Relaxed surfaces of KScC2O6 (R-3)

Miller indices refer to the conventional cell with roughly a = 5.0 Å, c = 17.5 Å. A slab's termination, or an adsorbate's site, needn't be the most stable one. Unless it was free, the lattice is the bulk crystal's, which may come from another functional.

A (0001) slab (12 C, 6 K, 36 O and 6 Sc atoms), relaxed in r2SCAN:
60
Lattice="5.0355 0 0 0 8.7218 0 0 0 33.0356" pbc="T T F"
K 5.006 8.662 8.224
O 2.324 8.556 9.305
O 4.089 2.026 9.41
O 1.205 2.529 9.356
C 5.023 2.913 9.48
O 1.518 6.501 9.539
C 2.514 7.289 9.514
O 4.724 4.136 9.62
O 3.713 6.865 9.606
Sc 2.49 1.519 10.622
Sc 0.009 5.775 10.785
C 4.978 0.007 11.842
O 3.735 0.324 11.835
O 0.838 0.925 11.762
O 2.821 3.102 11.913
C 2.548 4.354 11.97
O 1.327 4.74 12.01
O 0.291 7.503 11.972
O 3.492 5.212 12.062
K 5.031 2.897 13.601
K 2.521 7.276 13.607
O 1.604 0.548 15.288
O 3.75 1.121 15.302
C 2.512 1.455 15.316
O 2.181 2.694 15.292
O 4.15 4.89 15.322
O 1.25 5.503 15.31
C 0.005 5.812 15.337
O 4.687 7.045 15.321
Sc 0 0 16.518
Sc 2.518 4.361 16.518
O 0.348 1.676 17.714
C 5.03 2.909 17.698
O 3.786 3.219 17.726
O 0.885 3.832 17.714
O 2.855 6.028 17.743
C 2.524 7.267 17.72
O 1.285 7.6 17.734
O 3.431 8.173 17.747
K 2.514 1.446 19.428
K 0.004 5.825 19.435
O 1.543 3.509 20.973
O 3.708 3.982 21.026
O 4.744 1.219 21.063
C 2.488 4.368 21.066
O 2.214 5.62 21.123
O 1.301 8.398 21.2
C 0.058 8.715 21.194
O 4.198 7.797 21.274
Sc 5.027 2.947 22.251
Sc 2.546 7.203 22.414
O 1.322 1.857 23.43
O 0.311 4.586 23.415
C 2.521 1.432 23.521
O 3.518 2.221 23.496
C 0.013 5.808 23.555
O 0.946 6.696 23.625
O 2.711 0.166 23.73
O 3.83 6.193 23.68
K 0.029 0.059 24.812

A (0001) slab (6 C, 3 K, 18 O and 3 Sc atoms), relaxed in r2SCAN with the first 10 atoms held:
30
Lattice="5.0355 0 0 -2.5178 4.3609 0 0 0 31.3355" pbc="T T F"
K 0 2.907 13.605
O 1.618 0.539 15.305
O 3.759 1.132 15.305
C 2.518 1.454 15.326
O 2.176 2.69 15.305
Sc 0 0 16.518
O 0.342 1.671 17.73
C 0 2.907 17.71
O -1.241 3.229 17.73
O 0.899 3.821 17.73
K 0 0 7.812
O -0.945 2.04 9.27
O 1.224 2.522 9.27
C 0 2.907 9.307
O -0.278 4.16 9.27
Sc 2.518 1.454 10.575
C 0 0 11.692
O 3.785 0.279 11.701
O 0.867 0.944 11.701
O 2.901 3.138 11.701
K 2.518 1.454 19.636
C 0 0 21.092
O -0.229 1.26 21.059
O 1.541 3.532 21.059
O -1.312 3.929 21.059
Sc 0 2.907 22.384
O 2.845 0.225 23.493
C 2.518 1.454 23.492
O 1.29 1.784 23.493
O 3.418 2.352 23.493

A (10-14) slab (8 C, 4 K, 24 O and 4 Sc atoms), relaxed in r2SCAN:
40
Lattice="5.0355 0 0 0 8.2305 0 0 0 26.9135" pbc="T T F"
O 4.853 0.064 8.067
O 0.943 4.293 8.359
C 0.027 1.117 8.68
K 2.427 7.222 8.709
O 3.814 4.695 8.759
O 1.245 1.511 8.966
C 0.024 4.886 9.022
O 4.089 1.875 9.132
Sc 2.5 3.104 9.077
O 0.354 5.716 9.947
O 2.188 3.387 11.045
O 3.413 7.386 11.403
K 4.981 1.992 11.832
O 1.279 7.826 11.836
C 2.543 4.318 11.877
Sc 0.008 6.184 11.926
O 3.786 4.506 12.096
C 2.525 8.019 12.081
O 1.651 4.982 12.496
O 2.879 0.654 12.954
O 4.674 6.565 13.959
O 0.867 2.237 14.418
O 3.768 2.712 14.817
C 5.029 7.431 14.833
Sc 2.51 1.035 14.988
C 5.01 2.901 15.036
K 2.572 5.227 15.081
O 1.239 7.624 15.077
O 4.141 8.063 15.51
O 0.33 3.832 15.868
O 2.163 1.502 16.966
Sc 0.018 4.115 17.837
O 3.464 5.344 17.781
C 2.494 2.333 17.891
O 1.273 5.708 17.947
O 3.739 2.524 18.154
C 2.491 6.102 18.233
K 0.091 8.227 18.205
O 1.574 2.926 18.555
O 2.7 7.155 18.846

A (10-17) slab (20 C, 10 K, 60 O and 10 Sc atoms), relaxed in r2SCAN:
100
Lattice="10.0711 0 0 -2.5178 11.7249 0 0 0 26.393" pbc="T T F"
K 7.582 11.433 7.997
O 6.081 8.856 8.071
O 0.981 8.729 8.193
O -1.204 9.143 8.308
O 3.9 9.093 8.498
C 0.022 9.479 8.562
C 5.098 9.506 8.595
O -0.121 4.595 8.819
O 4.942 4.581 8.771
Sc 7.523 7.766 9.115
O 0.238 10.599 9.148
C 5.03 5.732 9.213
Sc 2.497 7.765 9.189
O 5.361 10.62 9.19
C 0.007 5.747 9.254
O 6.194 6.293 9.441
O 1.178 6.249 9.546
O 3.978 6.441 9.541
O -1.03 6.516 9.507
K 2.512 3.858 9.888
K 7.498 3.856 9.856
O 0.95 0.919 10.156
O 5.953 0.908 10.235
O 8.873 1.415 10.42
O 3.815 1.455 10.516
C 0.038 1.675 10.668
C 5.063 1.696 10.704
O 7.225 8.638 10.903
O 2.23 8.587 11.001
Sc 0.07 11.588 10.97
Sc 5.037 11.604 10.997
O 5.416 2.759 11.33
O 0.368 2.694 11.354
C 7.61 9.769 11.422
C 2.592 9.742 11.472
O -1.212 9.987 11.556
O 3.834 9.984 11.619
O 1.699 10.576 11.832
O 6.735 10.603 11.819
K -0.061 7.462 12.077
K 4.98 7.46 12.082
O 3.42 4.686 12.396
O 8.465 4.662 12.37
O 1.28 5.172 12.735
O 6.323 5.162 12.681
O 2.171 0.697 12.845
O 7.207 0.719 12.877
C 2.521 5.442 12.913
C 7.563 5.421 12.875
Sc 0.003 3.595 13.208
Sc 5.033 3.604 13.185
C 2.515 1.756 13.48
C 7.544 1.777 13.518
O 2.864 6.501 13.548
O 7.899 6.479 13.516
O 3.756 2.026 13.658
O 8.784 2.036 13.712
O 1.615 2.512 13.997
O 6.641 2.536 14.023
K -2.462 11.463 14.311
K 2.579 11.461 14.317
O 0.818 8.348 14.561
O 5.853 8.32 14.574
O -1.316 8.939 14.774
O 3.73 8.936 14.837
C -0.074 9.181 14.921
O 4.667 4.504 15.04
C 4.979 9.154 14.971
O -0.381 4.439 15.063
Sc 2.448 7.335 15.423
Sc 7.552 7.319 15.396
O 0.288 10.336 15.392
O 5.364 10.285 15.49
C -0.028 5.502 15.689
C 4.997 5.523 15.725
O 1.22 5.743 15.877
O 6.234 5.784 15.973
O -0.917 6.29 16.158
O 4.085 6.279 16.237
K 2.524 3.34 16.505
K 7.609 3.343 16.537
O 3.858 0.949 16.847
O 6.065 0.682 16.886
O 1.058 0.757 16.852
O 8.913 0.905 16.952
C 5.028 1.451 17.139
C 0.005 1.466 17.18
O 2.279 8.324 17.245
O 7.228 8.303 17.204
Sc 0.021 11.158 17.204
Sc 5.066 11.157 17.278
O 0.094 2.617 17.622
O 5.157 2.604 17.574
C 2.496 9.444 17.831
C 7.491 9.417 17.798
O -1.383 9.83 17.895
O 3.722 9.78 18.085
O 1.537 10.194 18.2
O 6.508 10.067 18.322
K 5.007 7.49 18.396

A (01-12) slab (6 C, 3 K, 18 O and 3 Sc atoms), relaxed in r2SCAN:
30
Lattice="5.0355 0 0 0 6.5104 0 0 0 27.0295" pbc="T T F"
O 1.049 6.033 8.265
O 4.043 0.481 8.406
C 4.821 5.965 8.457
O 4.246 4.857 8.793
K 0.056 2.577 9.644
Sc 2.605 5.93 9.633
O 2.136 4.123 10.548
O 1.09 0.336 10.877
O 3.921 0.069 11.183
C 0.1 6.39 11.557
C 2.515 3.583 11.657
O 3.763 3.449 11.907
O 1.636 3.132 12.471
O 0.33 5.786 12.667
K 2.518 0.668 13.515
Sc 0 3.923 13.515
O 4.705 2.061 14.362
O 3.399 4.715 14.559
O 1.272 4.398 15.122
C 2.52 4.264 15.373
C 4.936 1.457 15.472
O 1.115 1.267 15.846
O 3.946 1 16.152
O 2.9 3.724 16.481
Sc 2.43 1.917 17.397
K 4.98 5.27 17.386
O 0.79 2.989 18.236
O 0.992 0.855 18.624
C 0.214 1.882 18.573
O 3.986 1.814 18.765
